Relaxed structures: amorphous SiO2/HfO2 with an oxide layer of 50% Eu and 50% Ho

Each slab has the added oxide between SiO2 below and HfO2 above. Learned potentials melted, quenched and relaxed it. DFT then relaxed only its middle, for up to 12 steps.

A slab (Eu4Hf24Ho4O108Si24), relaxed in r2SCAN:
164
Lattice="10.5 0 0 0 10.5 0 0 0 29" pbc="T T F"
O 5.556 5.339 5.217
O 2.915 6.08 5.244
O 4.749 7.971 5.338
O 3.831 10.454 5.256
O 6.627 9.704 5.36
O 1.243 9.675 5.491
Si 4.431 6.442 5.722
O 7.293 3.114 5.769
O 9.223 9.119 5.759
Si 5.069 9.499 5.796
O 1.045 4.351 5.878
O 0.517 7.113 5.876
Si 2.395 0.167 6.054
O 1.891 1.73 6.109
Si 1.555 5.878 6.133
O 9.864 2.401 6.18
Si 6.113 4.17 6.215
Si 0.204 8.68 6.268
Si 7.862 9.688 6.437
Si 0.844 2.901 6.614
Si 8.362 2.306 6.746
O 4.822 3.277 6.688
O 8.015 0.734 6.926
O 4.457 6.346 7.336
O 5.171 9.845 7.395
O 2.683 10.059 7.541
O 6.718 4.893 7.554
O 1.917 5.953 7.714
O 7.599 8.615 7.652
O 0.293 8.938 7.875
O 8.348 3.036 8.217
O 0.941 3.118 8.227
Si 4.509 2.993 8.267
Si 3.371 5.82 8.399
Si 4.021 10.445 8.377
O 3.85 1.557 8.466
Si 7.117 3.914 8.798
O 3.652 4.265 8.817
O 5.868 2.939 9.11
Si 7.388 8.676 9.323
Si 0.034 8.867 9.472
Si 0.94 3.388 9.806
O 3.28 6.653 9.756
O 8.972 8.666 9.844
O 6.433 7.536 9.901
O 4.164 9.875 9.864
O 6.767 10.079 9.993
O 0.574 10.348 9.964
O 0.859 7.613 10.136
O 7.55 4.547 10.218
O 1.179 4.922 10.226
O 10.219 2.461 10.425
O 2.048 2.292 10.52
Si 1.833 6.41 10.611
Si 0.722 1.208 10.815
Si 5.409 10.343 10.874
O 5.164 1.322 11.385
Eu 5.127 6.948 11.633
O 5.333 4.623 11.677
Si 6.995 4.669 11.773
Ho 3.937 2.901 11.883
O 2.536 6.342 12.018
O 5.248 9.321 12.161
O 0.757 0.808 12.342
O 7.318 6.146 12.374
O 7.505 3.448 12.718
O 0.354 8.648 12.889
O 2.774 9.668 13.031
Si 1.178 9.995 13.23
O 10.456 5.695 13.61
Ho 9.067 7.372 13.582
Si 4.294 9.248 13.587
O 3.126 2.587 13.711
O 4.341 7.616 13.719
Eu 1.985 7.072 14.072
Si 7.532 3.36 14.366
O 0.69 0.015 14.672
O 7.464 8.206 14.779
O 4.84 10.107 14.798
O 9.051 3.631 14.864
O 7.256 1.859 15.008
O 6.435 4.373 14.983
Si 2.593 2.59 15.267
O 1.03 3.102 15.314
O 10.498 7.426 15.333
Ho 9.866 1.641 15.378
Hf 10.447 5.075 15.489
O 1.916 5.658 15.747
O 2.482 8.691 15.666
O 2.856 1.191 16.025
O 3.554 3.68 16.03
Eu 6.512 6.583 16.011
Eu 6.846 10.04 16.026
O 8.656 5.948 16.243
Hf 0.497 9.091 16.211
O 9.21 10.195 16.302
Ho 5.521 2.909 16.486
Hf 3.53 9.945 16.898
O 5.282 8.574 16.963
Hf 3.157 5.314 17.306
O 5.299 0.924 17.43
O 9.908 1.835 17.448
O 5.184 5.184 17.486
O 10.353 4.843 17.742
O 1.526 9.921 17.727
O 10.115 8.325 17.94
O 7.017 3.163 17.974
O 7.193 7.187 18.138
Hf 9.081 6.565 18.187
Hf 9.308 0.019 18.428
O 7.378 9.905 18.352
O 2.114 6.616 18.507
Hf 9.026 3.245 18.555
O 2.616 4.044 18.608
O 3.496 8.898 18.751
Hf 5.625 8.469 19.004
O 8.185 5.039 19.239
Hf 6.329 1.341 19.33
Hf 1.449 8.486 19.3
O 8.333 1.527 19.409
Hf 6.209 4.912 19.359
Hf 1.12 4.937 19.493
O 5.391 3.133 19.874
O 10.432 3.357 19.92
O 5.241 6.639 19.859
O 10.483 6.678 19.858
O 0.011 9.944 19.885
O 5.356 10.224 19.945
O 1.28 1.41 21.535
O 6.529 1.411 21.533
O 1.281 4.911 21.537
O 6.531 4.912 21.535
O 1.284 8.405 21.54
O 6.531 8.408 21.536
O 4.003 1.419 21.729
O 9.252 1.409 21.727
O 4.002 4.921 21.731
O 9.253 4.913 21.731
O 4.003 8.416 21.731
O 9.255 8.41 21.73
Hf 5.118 3.169 22.017
Hf 10.368 3.162 22.018
Hf 5.12 6.668 22.019
Hf 10.372 6.662 22.023
Hf 5.118 10.166 22.017
Hf 10.369 10.161 22.018
Hf 2.533 1.417 23.119
Hf 7.78 1.41 23.118
Hf 2.532 4.917 23.123
Hf 7.783 4.911 23.12
Hf 2.535 8.415 23.124
Hf 7.784 8.41 23.12
O 1.236 3.167 23.493
O 3.679 3.168 23.543
O 6.486 3.165 23.491
O 8.928 3.159 23.541
O 1.241 6.661 23.498
O 6.491 6.662 23.493
O 8.933 6.662 23.548
O 1.237 10.167 23.493
O 3.679 10.168 23.542
O 6.485 10.165 23.492
O 8.928 10.16 23.542
O 3.684 6.669 23.55

A slab (Eu4Hf24Ho4O108Si24), relaxed in r2SCAN:
164
Lattice="10.5 0 0 0 10.5 0 0 0 29" pbc="T T F"
O 7.792 6.409 5.205
O 9.318 0.576 5.318
O 5.131 6.697 5.313
O 0.735 9.336 5.342
O 4.4 3.028 5.395
O 6.5 4.325 5.358
O 9.634 3.344 5.489
O 7.236 1.981 5.643
O 1.735 3.892 5.58
O 2.828 7.731 5.602
O 10.344 5.91 5.696
Si 6.416 5.857 5.779
Si 8.843 1.992 5.979
Si 5.953 2.95 5.96
O 9.013 8.357 5.958
Si 0.259 4.372 6.099
Si 9.833 9.723 6.055
Si 9.035 6.769 6.16
Si 2.049 9.017 6.2
Si 3.193 3.701 6.308
O 2.794 10.474 6.307
Si 3.943 6.858 6.415
O 3.531 5.275 6.789
O 3.059 2.506 7.43
O 6.294 5.914 7.409
O 9.304 1.963 7.548
O 5.747 2.725 7.549
Si 2.815 0.906 7.66
O 0.318 4.396 7.727
O 8.743 6.346 7.733
O 4.352 7.884 7.652
O 1.593 8.544 7.682
O 9.842 10.011 7.655
Si 10.226 0.905 8.382
O 1.346 0.961 8.351
O 3.918 0.04 8.545
Si 7.461 5.685 8.511
O 7.516 4.09 8.828
Si 4.413 8.988 8.819
Si 6.459 2.823 8.992
O 6.927 1.287 9.341
Si 0.523 4.976 9.261
O 1.272 6.494 9.3
Si 1.716 8.063 9.252
O 5.953 9.247 9.28
O 7.139 6.55 9.8
O 3.253 8.378 9.812
O 9.879 1.141 9.915
O 1.51 3.786 9.853
O 5.392 3.175 10.148
Si 6.665 10.412 10.192
O 9.767 5.033 10.266
O 0.898 9.101 10.268
O 8.093 10.118 10.938
O 4.743 6.026 11.015
O 1.818 1.177 11.071
Si 1.621 2.918 11.212
Si 6.312 6.454 11.171
Si 9.084 0.872 11.31
Si 1.111 10.192 11.464
O 5.744 10.495 11.514
O 3.135 3.183 11.717
Hf 4.89 4.203 11.729
O 6.433 7.891 11.823
O 8.478 2.22 11.883
O 6.845 5.131 12.028
Eu 3.938 0.978 12.085
O 10.24 0.102 12.225
Ho 9.097 4.308 12.163
O 0.531 3.272 12.302
O 2.195 9.62 12.572
O 5.338 2.52 12.973
Hf 6.449 9.087 13.326
O 4.64 10.113 13.709
O 4.226 4.624 13.848
O 9.532 5.648 14.033
Hf 3.277 8.59 14.041
O 7.991 8.054 14.054
Si 4.538 3.086 14.282
O 5.108 7.798 14.261
O 3.28 2.045 14.576
Si 8.537 6.737 14.826
O 6.941 0.021 15.027
O 2.595 7.022 15.056
O 9.543 0.584 15.396
O 5.539 2.994 15.544
Eu 5.1 5.904 15.526
O 7.275 5.959 15.516
Eu 1.177 0.761 15.598
Ho 0.82 5.952 15.622
O 2.899 9.732 15.578
Eu 4.865 0.641 15.711
O 9.676 7.346 15.902
Si 8.146 0.313 16.066
O 7.677 1.495 17.172
O 1.54 4.641 17.206
O 8.127 9.583 17.181
O 0.865 9.783 17.347
O 1.455 1.85 17.459
O 4.419 4.56 17.489
O 4.851 7.185 17.464
O 4.892 9.771 17.5
O 1.068 7.151 17.555
Ho 2.852 8.543 17.616
O 4.418 1.885 17.663
Ho 6.24 3.171 17.658
Hf 9.862 8.349 17.803
O 8.065 7.26 17.918
Hf 2.84 3.302 18.03
Hf 6.418 8.451 18.074
O 6.55 4.848 18.94
O 9.858 4.793 18.88
Hf 1.017 0.635 19.068
Hf 1.099 5.776 19.067
Hf 4.576 5.893 19.112
O 2.826 10.051 19.147
Hf 4.604 0.558 19.182
Hf 8.185 0.697 19.165
Hf 8.258 5.811 19.238
O 9.74 9.897 19.207
O 6.501 9.954 19.391
O 2.822 4.671 19.486
O 2.957 7.195 19.473
O 9.831 1.871 19.578
O 2.825 2.002 19.645
O 6.378 1.983 19.554
O 9.985 7.246 19.59
O 6.186 7.277 19.661
O 1.117 0.819 21.237
O 4.614 0.821 21.237
O 8.115 0.821 21.238
O 1.117 6.071 21.229
O 4.617 6.072 21.229
O 8.118 6.072 21.23
O 1.117 3.346 21.427
O 4.614 3.346 21.424
O 8.116 3.348 21.426
O 1.116 8.598 21.426
O 4.622 8.599 21.425
O 8.12 8.601 21.423
Hf 2.865 2.229 21.719
Hf 6.364 2.232 21.716
Hf 9.865 2.231 21.718
Hf 2.869 7.483 21.709
Hf 6.37 7.483 21.71
Hf 9.867 7.483 21.712
Hf 1.118 4.819 22.814
Hf 4.616 4.819 22.812
Hf 8.117 4.82 22.814
Hf 1.117 10.066 22.82
Hf 4.619 10.067 22.819
Hf 8.119 10.067 22.82
O 2.864 0.86 23.195
O 6.362 0.864 23.192
O 9.869 0.862 23.192
O 2.867 3.67 23.244
O 6.364 3.674 23.238
O 9.866 3.672 23.241
O 2.865 6.112 23.181
O 6.367 6.115 23.184
O 9.87 6.113 23.186
O 2.87 8.917 23.239
O 6.372 8.92 23.241
O 9.865 8.918 23.244

A slab (Eu4Hf24Ho4O108Si24), relaxed in r2SCAN:
164
Lattice="10.5 0 0 0 10.5 0 0 0 29" pbc="T T F"
O 3.676 7.601 5.114
O 3.082 10.198 5.248
O 5.307 5.463 5.33
O 2.122 2.226 5.411
O 2.661 4.949 5.405
O 0.123 4.007 5.606
O 5.762 9.239 5.621
Si 3.829 6.07 5.711
O 0.396 0.261 5.839
Si 4.127 9.036 5.793
O 7.866 4.524 5.863
O 7.292 7.121 5.854
O 8.358 9.813 5.918
Si 1.979 0.696 5.987
O 8.884 2.026 5.964
Si 1.704 3.715 5.968
Si 6.698 5.622 6.21
Si 9.169 3.607 6.288
Si 7.172 8.71 6.287
Si 9.377 0.523 6.416
O 3.804 6.419 7.294
O 4.008 9.13 7.41
O 2.336 0.606 7.582
O 1.901 3.538 7.57
O 6.119 5.39 7.762
O 9.402 3.874 7.873
O 7.287 8.563 7.921
O 9.405 0.626 8.043
O 8.967 6.445 8.157
Si 3.455 10.267 8.405
Si 4.685 5.792 8.485
Si 9.754 5.168 8.778
O 0.86 5.498 8.831
Si 8.414 7.812 8.831
O 4.608 0.813 8.928
Si 2.062 4.352 8.939
O 3.675 4.64 9.076
O 9.631 8.857 9.095
Si 9.62 10.447 9.474
O 4.774 6.738 9.829
O 3.314 9.543 9.873
O 0.562 0.427 10.118
O 1.771 3.433 10.229
O 9.281 4.778 10.263
O 7.771 7.415 10.284
O 8.379 0.385 10.412
Si 4.388 0.218 10.463
O 6.529 2.327 11.131
O 3.199 1.075 11.225
O 5.794 10.417 11.155
Si 1.613 0.66 11.347
Si 7.144 0.87 11.401
Si 4.467 6.788 11.445
O 9.732 8.319 11.632
Si 8.332 7.48 11.809
Si 1.714 3.508 11.854
Si 9.471 4.642 11.867
O 2.889 6.49 11.924
O 4.733 8.269 12.085
O 1.049 1.986 12.19
Ho 5.248 3.559 12.242
O 0.592 4.633 12.214
O 5.44 5.717 12.188
O 1.417 9.836 12.263
O 8.716 5.99 12.435
O 8.861 3.366 12.565
O 3.125 3.637 12.575
Si 0.205 8.873 12.758
O 7.745 0.632 12.889
O 7.403 8.075 12.944
Si 2.269 6.71 13.45
Ho 9.643 1.646 13.53
O 0.883 7.614 13.526
Si 4.438 8.844 13.573
O 4.114 10.403 13.708
O 9.915 9.742 13.877
O 3.303 7.788 14.153
O 5.737 3.746 14.293
Eu 6.731 6.243 14.389
O 2.138 5.519 14.469
Eu 7.608 9.654 14.739
O 5.522 8.626 14.801
O 8.543 2.052 15.25
Eu 3.69 4.247 15.368
O 0.546 1.264 15.48
O 3.237 1.98 15.486
O 8.095 7.555 15.599
Hf 4.365 0.405 15.705
O 6.211 0.987 15.656
O 4.896 6.129 15.734
Eu 0.801 9.412 15.702
O 7.855 4.817 15.784
Hf 6.849 3.049 15.889
O 2.999 9.402 16.065
Hf 4.123 7.76 16.54
O 8.725 10.1 16.749
Hf 9.514 1.466 16.905
Ho 9.09 6.243 16.869
Hf 2.025 1.898 17.115
O 5.329 3.54 17.111
O 0.154 7.867 17.124
O 0.275 3.02 17.445
O 2.752 3.806 17.517
O 0.899 0.101 17.574
O 5.234 9.08 17.572
O 7.934 2.643 17.658
O 3.796 0.876 17.845
O 2.803 7.135 17.84
O 8.023 7.022 18.605
O 0.367 5.77 18.694
Ho 8.074 9.431 18.725
Hf 4.488 4.175 18.791
O 5.259 5.984 18.78
Hf 1.134 7.558 18.753
O 9.302 0.863 19.099
Hf 4.678 10.163 19.125
O 6.462 0.633 19.25
Hf 0.918 3.891 19.175
O 1.658 1.882 19.253
Hf 0.78 0.177 19.54
Hf 7.79 2.232 19.535
O 10.046 8.889 19.775
O 2.501 9.288 19.759
O 6.206 3.583 19.889
Hf 6.715 6.568 19.877
O 9.557 3.462 19.964
O 2.791 4.069 19.985
O 6.195 8.517 19.956
O 0.923 5.126 21.547
O 4.425 5.129 21.549
O 0.921 10.374 21.543
O 4.421 10.377 21.538
O 7.912 10.377 21.54
O 7.914 5.127 21.551
O 0.926 2.597 21.736
O 4.422 2.6 21.741
O 7.921 2.601 21.739
O 0.924 7.847 21.739
O 4.427 7.847 21.742
O 7.923 7.847 21.739
Hf 2.674 3.714 22.03
Hf 6.172 3.717 22.033
Hf 9.674 3.714 22.028
Hf 2.676 8.961 22.023
Hf 6.174 8.963 22.023
Hf 9.673 8.962 22.024
Hf 0.923 1.125 23.126
Hf 4.422 1.123 23.126
Hf 7.92 1.126 23.125
Hf 0.925 6.377 23.131
Hf 4.426 6.376 23.136
Hf 7.923 6.377 23.135
O 9.674 2.27 23.548
O 2.674 5.079 23.505
O 6.171 5.08 23.513
O 9.675 5.08 23.503
O 2.675 10.327 23.496
O 6.168 10.33 23.497
O 9.666 10.329 23.496
O 2.671 2.269 23.555
O 6.172 2.272 23.555
O 2.675 7.522 23.553
O 6.176 7.525 23.558
O 9.674 7.523 23.553

A slab (Eu4Hf24Ho4O108Si24), relaxed in r2SCAN:
164
Lattice="10.5 0 0 0 10.5 0 0 0 29" pbc="T T F"
O 2.317 4.683 5.043
O 4.77 3.497 5.236
O 10.159 4.002 5.205
O 4.715 6.122 5.313
O 7.372 3.883 5.595
Si 3.841 4.795 5.635
O 1.594 2.268 5.816
Si 1.159 3.825 5.831
O 6.919 7.622 5.847
O 6.469 1.469 6.068
Si 6.066 3.047 6.119
O 2.811 0.039 6.189
Si 8.874 3.632 6.157
O 8.157 9.908 6.189
Si 5.41 7.195 6.323
O 8.982 2.022 6.45
O 4.389 8.449 6.391
O 9.612 7.793 6.603
Si 7.846 0.887 6.746
Si 8.081 8.376 6.731
Si 2.26 1.358 6.965
Si 3.17 9.232 7.082
O 3.602 4.779 7.234
O 1.856 8.238 7.249
O 1.033 4.197 7.418
O 8.996 4.578 7.479
O 5.712 3.369 7.691
Si 0.318 7.854 7.724
O 3.384 2.216 7.777
O 5.585 6.609 7.838
O 1.217 0.791 8.068
Si 4.162 3.597 8.177
O 7.768 0.681 8.331
Si 10.361 4.846 8.332
O 7.567 8.204 8.29
O 0.245 6.421 8.498
O 3.718 9.927 8.458
O 10.392 9.069 8.7
Si 6.335 7.482 9.03
Si 0.738 10.318 9.297
O 5.518 8.721 9.629
O 5.656 0.942 9.727
Si 7.256 1.237 9.749
O 4.008 3.884 9.739
Si 4.737 10.104 9.685
O 10.112 4.131 9.765
O 7.724 2.798 9.878
O 10.323 0.758 10.239
O 1.744 9.57 10.257
O 6.683 6.666 10.374
O 3.103 6.302 10.481
Si 8.89 3.586 10.69
Si 3.764 4.941 10.941
O 7.927 0.5 11.056
O 4.01 10.06 11.122
Ho 2.556 8.106 11.438
Si 9.439 0.9 11.564
O 8.308 4.77 11.572
O 9.469 2.541 11.832
O 5.163 5.116 11.751
Si 6.024 6.493 11.871
O 2.742 4.266 12.063
O 2.99 1.599 12.305
O 5.041 7.704 12.34
Si 3.693 0.184 12.588
O 0.882 7.585 12.767
O 9.911 0.363 13.003
Si 2.883 2.995 13.101
O 7.134 6.329 13.07
Si 8.125 5.033 13.182
O 2.68 9.565 13.252
O 4.987 10.447 13.502
Eu 1.236 5.651 13.729
O 9.624 5.098 13.825
O 1.481 3.204 13.926
O 7.507 3.793 14.016
Ho 0.54 9.236 14.097
O 4.061 3.104 14.178
Hf 4.729 8.526 14.181
Eu 9.582 2.537 14.377
O 3.405 6.87 14.423
O 6.401 8.563 15.142
O 7.87 1.407 15.176
Eu 6.041 2.828 15.494
O 1.156 8.03 15.733
O 9.349 9.382 15.784
Hf 7.49 10.094 15.82
O 2.763 1.041 15.936
Ho 2.58 3.183 15.964
O 5.439 0.664 16.125
O 1.518 5.241 16.062
O 3.853 9.008 16.091
O 0.154 2.325 16.314
Hf 2.708 6.939 16.278
Si 3.941 0.157 16.524
O 4.513 4.234 16.556
Ho 10.406 8.461 17.588
O 6.988 3.518 17.663
O 7.21 9.853 17.748
O 4.033 6.672 17.771
O 1.839 3.338 18.049
O 6.617 6.59 18.112
O 1.516 6.894 18.062
Eu 5.384 8.489 18.092
O 1.016 10.3 18.14
O 3.873 0.016 18.151
Hf 0.361 1.753 18.179
Hf 5.405 4.809 18.234
Hf 0.505 5.05 18.156
O 9.449 6.263 18.235
O 9.086 1.181 18.872
O 4.671 2.943 18.924
O 9.809 3.564 18.868
Hf 7.88 3.036 19.372
O 9.125 8.591 19.362
Hf 7.966 6.827 19.514
Hf 2.85 6.841 19.62
Hf 2.49 10.069 19.57
Hf 7.934 10.192 19.597
Hf 3.022 3.38 19.694
O 3.894 8.519 19.72
O 4.039 5.178 19.788
O 1.754 1.538 19.979
O 7.045 4.878 20.002
O 1.456 5.071 19.977
O 6.861 1.428 20.102
O 1.436 8.444 20.118
O 6.7 8.482 20.06
O 2.717 3.219 21.701
O 7.968 3.216 21.704
O 2.713 6.726 21.698
O 7.965 6.715 21.703
O 2.72 10.218 21.696
O 7.971 10.211 21.704
O 0.192 3.219 21.892
O 5.445 3.218 21.898
O 0.189 6.72 21.892
O 5.44 6.718 21.895
O 0.194 10.218 21.891
O 5.445 10.217 21.897
Hf 1.31 1.468 22.182
Hf 6.56 1.467 22.19
Hf 1.306 4.971 22.183
Hf 6.557 4.969 22.189
Hf 1.309 8.469 22.18
Hf 6.558 8.467 22.188
Hf 3.973 3.217 23.285
Hf 9.225 3.216 23.285
Hf 3.97 6.719 23.283
Hf 9.223 6.717 23.285
Hf 3.973 10.216 23.282
Hf 9.228 10.214 23.284
O 2.681 1.47 23.653
O 5.121 1.467 23.71
O 7.934 1.469 23.659
O 10.374 1.466 23.705
O 2.678 4.973 23.654
O 5.118 4.968 23.711
O 7.931 4.969 23.658
O 10.371 4.968 23.707
O 2.68 8.474 23.654
O 5.121 8.465 23.71
O 7.931 8.466 23.661
O 10.373 8.468 23.707

A slab (Eu4Hf24Ho4O108Si24), relaxed in r2SCAN:
164
Lattice="10.5 0 0 0 10.5 0 0 0 29" pbc="T T F"
O 1.498 8.148 5.181
O 4.139 8.991 5.311
O 9.318 9.075 5.283
O 3.448 6.298 5.601
O 6.758 9.815 5.551
Si 2.994 7.885 5.785
Si 0.307 8.926 5.973
O 0.81 10.486 6.076
Si 5.265 9.789 6.237
Si 8.231 9.89 6.21
O 5.073 0.924 6.412
O 8.931 0.849 6.601
O 4.364 3.748 6.642
O 0.397 2.699 6.854
Si 3.603 5.219 6.862
Si 0.012 1.104 6.964
Si 4.455 2.186 7.249
O 2.082 4.79 7.293
O 2.952 1.601 7.447
O 2.825 8.132 7.392
O 10.45 8.149 7.391
O 5.263 8.869 7.615
O 8.076 9.159 7.643
Si 1.056 3.74 7.962
O 4.382 6.175 7.97
O 8.307 6.559 8.062
Si 9.045 8.014 8.22
Si 4.171 7.804 8.251
O 0.596 0.721 8.462
O 5.297 2.321 8.648
Si 2.056 1.378 8.78
O 6.665 4.502 8.763
O 10.365 4.466 8.769
O 1.791 2.917 9.201
Si 7.507 5.804 9.251
Si 5.719 3.511 9.619
O 2.803 0.368 9.817
O 9.343 8.118 9.814
O 3.828 8.341 9.769
O 9.043 2.717 10.026
O 6.502 6.8 10.043
Si 9.695 4.179 10.204
O 4.465 4.328 10.181
O 1.281 8.732 10.273
O 8.557 5.301 10.37
Si 2.748 9.365 10.466
O 6.486 2.753 10.855
Si 10.414 8.3 11
Si 8.02 2.116 11.117
O 8.136 0.565 11.318
O 0.111 4.269 11.532
O 2.405 5.355 11.451
Si 3.936 4.86 11.633
Si 6.122 6.971 11.611
O 4.666 6.299 11.93
O 0.233 6.889 11.889
O 6.097 8.481 12.087
O 2.944 9.517 12.1
Si 0.998 5.447 12.204
O 9.917 9.211 12.222
O 8.28 2.729 12.611
O 7.082 6.063 12.609
O 4.202 3.691 12.69
O 1.502 1.249 13.012
Ho 9.237 0.654 13.236
Eu 6.12 2.651 13.316
Si 2.245 10.381 13.402
Ho 4.825 8.703 13.732
O 1.136 5.302 13.82
Eu 9.962 7.831 14.056
O 3.701 0.038 14.206
Si 6.938 6.006 14.233
O 7.195 0.888 14.271
O 1.176 9.497 14.279
O 3.243 7.534 14.538
Eu 1.511 2.866 14.635
O 6.151 4.577 14.638
O 8.471 6.159 14.743
O 9.949 2.002 14.876
O 6.03 7.172 14.874
O 8.623 9.453 15.008
O 3.407 4.463 15.327
O 5.035 2.431 15.458
Hf 2.364 6.241 15.538
Si 7.385 10.4 15.551
Si 4.925 4.048 15.746
O 5.855 9.757 15.753
O 0.613 7.265 15.908
O 2.31 1.238 15.961
Hf 4.13 0.733 16.247
O 0.45 3.812 16.621
Ho 1.289 9.523 16.555
Hf 9.421 2.201 16.765
Eu 9.211 5.687 16.814
O 7.773 0.752 16.927
O 8.13 3.746 17.021
Ho 5.536 7.765 16.985
O 5.419 4.532 17.169
O 3.443 6.563 17.197
O 0.146 0.694 17.307
O 3.521 9.405 17.284
O 7.208 6.404 17.687
O 4.171 1.313 18.138
O 3.063 3.976 18.253
O 6.925 8.962 18.303
O 0.21 5.85 18.397
O 0.406 9.011 18.468
Hf 1.017 3.886 18.618
Hf 6.857 4.118 18.573
O 9.948 2.578 18.791
O 6.477 2.258 19.024
Hf 7.089 0.327 19.078
Hf 3.595 5.918 19.136
O 5.024 7.471 19.225
Hf 0.277 0.672 19.31
Hf 3.64 9.212 19.321
Hf 3.775 2.59 19.517
O 1.833 2.244 19.59
Hf 7.281 7.186 19.558
Hf 0.385 7.392 19.604
O 2.446 7.613 19.555
O 8.174 5.161 19.685
O 5.151 4.656 19.846
O 8.895 0.102 19.863
O 2.039 10.241 19.948
O 1.897 5.123 20.022
O 8.995 7.846 19.96
O 5.328 10.197 19.958
O 0.128 1.103 21.53
O 3.613 1.095 21.525
O 7.133 1.097 21.53
O 3.63 6.348 21.528
O 0.13 6.352 21.525
O 7.111 6.351 21.53
O 0.123 3.829 21.728
O 3.622 3.819 21.712
O 7.118 3.825 21.718
O 0.128 9.075 21.717
O 3.626 9.071 21.719
O 7.13 9.075 21.727
Hf 1.876 4.942 22.009
Hf 5.368 4.944 22.013
Hf 8.871 4.94 22.01
Hf 1.877 10.193 22.011
Hf 5.376 10.186 22.009
Hf 8.88 10.194 22.017
Hf 0.124 2.356 23.114
Hf 3.62 2.355 23.106
Hf 7.121 2.358 23.108
Hf 0.128 7.609 23.108
Hf 3.625 7.605 23.112
Hf 7.125 7.604 23.114
O 1.872 1.064 23.486
O 5.371 1.064 23.473
O 8.878 1.066 23.488
O 1.878 3.507 23.537
O 5.368 3.505 23.537
O 8.866 3.506 23.536
O 1.878 6.315 23.48
O 5.37 6.313 23.491
O 8.873 6.315 23.477
O 1.875 8.757 23.538
O 5.375 8.755 23.539
O 8.88 8.755 23.54

A slab (Eu4Hf24Ho4O108Si24), relaxed in r2SCAN:
164
Lattice="10.5 0 0 0 10.5 0 0 0 29" pbc="T T F"
O 9.98 6.447 5.036
O 8.835 9.25 5.057
O 1.002 4.284 5.382
O 8.344 1.584 5.463
Si 9.176 7.733 5.675
O 4.013 0.08 5.838
O 3.7 4.014 5.8
O 8.813 4.104 5.778
O 5.351 8.254 5.83
O 2.123 1.965 5.903
Si 10.143 5.045 5.877
O 7.734 7.048 5.867
Si 8.335 0.041 5.986
O 6.27 3.27 6.048
Si 2.203 3.553 6.208
Si 7.845 2.907 6.299
O 1.362 9.98 6.262
O 6.756 10.362 6.325
O 5.545 5.747 6.418
Si 2.582 0.539 6.49
Si 6.294 7.138 6.548
Si 5.262 9.753 6.454
Si 5.084 4.227 6.616
O 10.095 8.07 6.971
O 9.394 0.018 7.241
Si 0.196 9.522 7.327
O 10.331 5.324 7.479
O 1.98 3.914 7.796
O 7.871 2.614 7.914
O 4.989 9.603 8.041
O 2.798 0.661 8.089
O 6.611 7.559 8.095
O 4.756 4.007 8.186
Si 0.583 4.335 8.526
O 10.26 2.956 8.698
O 0.914 9.46 8.775
Si 6.144 8.827 8.934
Si 8.774 2.625 9.263
O 3.827 6.552 9.32
Si 2.215 10.25 9.324
O 7.476 9.605 9.359
Si 4.511 5 9.509
O 0.824 5.017 9.936
O 8.757 1.168 9.97
O 3.119 9.09 9.986
O 5.842 5.243 10.34
O 5.552 8.265 10.323
O 3.337 4.288 10.354
Si 3.96 7.77 10.401
O 1.808 0.746 10.535
O 8.251 3.598 10.475
Si 7.704 0.127 10.581
O 6.215 0.639 10.989
Si 1.922 4.594 11.061
O 3.983 2.01 11.547
Si 2.382 1.724 11.691
O 1.557 3.115 11.693
Ho 6.471 6.508 11.91
O 8.366 10.008 11.943
O 3.964 7.52 11.986
Si 5.448 1.532 12.117
Si 8.009 3.271 12.079
O 1.865 5.714 12.158
O 8.399 7.429 12.282
O 6.449 2.789 12.364
O 9.068 2.202 12.584
O 8.155 4.677 12.947
Si 8.038 8.769 13.059
O 2.062 1.059 13.153
Eu 10.161 0.533 13.323
O 4.96 0.751 13.452
O 6.448 8.56 13.471
O 5.694 5.663 13.633
Eu 4.099 9.052 13.611
Ho 1.529 6.091 14.144
O 1.968 8.326 14.272
O 8.928 9.316 14.315
O 10.36 4.548 14.491
Si 8.719 4.862 14.498
Ho 3.489 2.33 14.598
O 3.353 4.623 14.555
Si 4.613 5.631 14.796
O 4.273 7.234 15.09
O 9.646 1.388 15.224
O 8.431 6.26 15.251
O 8.17 3.679 15.503
Eu 6.607 7.502 15.669
O 1.839 2.231 15.946
O 5.188 2.205 15.9
Hf 0.009 3.031 15.964
O 5.548 5.233 16.093
O 3.655 9.992 16.089
Hf 2.174 8.465 16.235
O 1.678 6.469 16.262
O 6.665 9.733 16.275
O 0.81 9.915 16.643
Hf 6.455 3.571 16.698
Eu 8.797 10.469 16.668
Hf 5.283 0.415 17.08
O 0.084 4.412 17.357
Hf 1.724 0.863 17.72
O 7.029 1.587 17.693
O 10.464 1.849 17.778
O 7.297 7.413 17.793
O 3.192 7.648 17.864
O 3.634 1.445 18.045
O 0.124 7.561 17.955
Ho 9.004 6.001 18.088
O 7.839 4.169 18.233
Hf 1.663 6.066 18.28
O 5.411 3.693 18.442
O 2.732 4.493 18.66
O 5.322 9.71 18.772
O 8.838 9.708 18.889
O 1.819 9.853 19.14
Hf 7.068 2.746 19.438
Hf 3.748 2.979 19.372
Hf 0.09 3.296 19.363
Hf 7.073 8.499 19.398
O 0.11 5.258 19.503
Hf 3.678 8.598 19.492
Hf 0.03 8.734 19.5
O 1.769 2.181 19.791
O 8.937 2.261 19.986
O 1.879 7.355 19.99
O 8.803 7.377 19.979
O 5.341 7.484 19.999
O 5.371 1.882 20.089
O 0.096 3.305 21.588
O 3.594 3.304 21.592
O 7.099 3.308 21.594
O 0.1 8.554 21.601
O 3.609 8.557 21.599
O 7.105 8.559 21.604
O 0.101 0.78 21.783
O 3.6 0.781 21.789
O 7.101 0.785 21.795
O 0.101 6.033 21.787
O 3.6 6.034 21.787
O 7.1 6.035 21.794
Hf 1.849 1.899 22.073
Hf 5.349 1.899 22.08
Hf 8.852 1.9 22.077
Hf 1.851 7.15 22.082
Hf 5.352 7.151 22.086
Hf 8.852 7.153 22.087
Hf 0.098 4.563 23.171
Hf 3.597 4.564 23.173
Hf 7.099 4.564 23.178
Hf 0.103 9.818 23.179
Hf 3.602 9.816 23.181
Hf 7.102 9.817 23.185
O 1.847 3.274 23.542
O 5.348 3.274 23.547
O 8.849 3.275 23.546
O 1.849 0.467 23.604
O 5.349 0.467 23.609
O 8.855 0.468 23.606
O 1.849 5.713 23.602
O 5.346 5.713 23.609
O 8.851 5.714 23.607
O 1.854 8.525 23.55
O 5.352 8.527 23.555
O 8.852 8.526 23.559
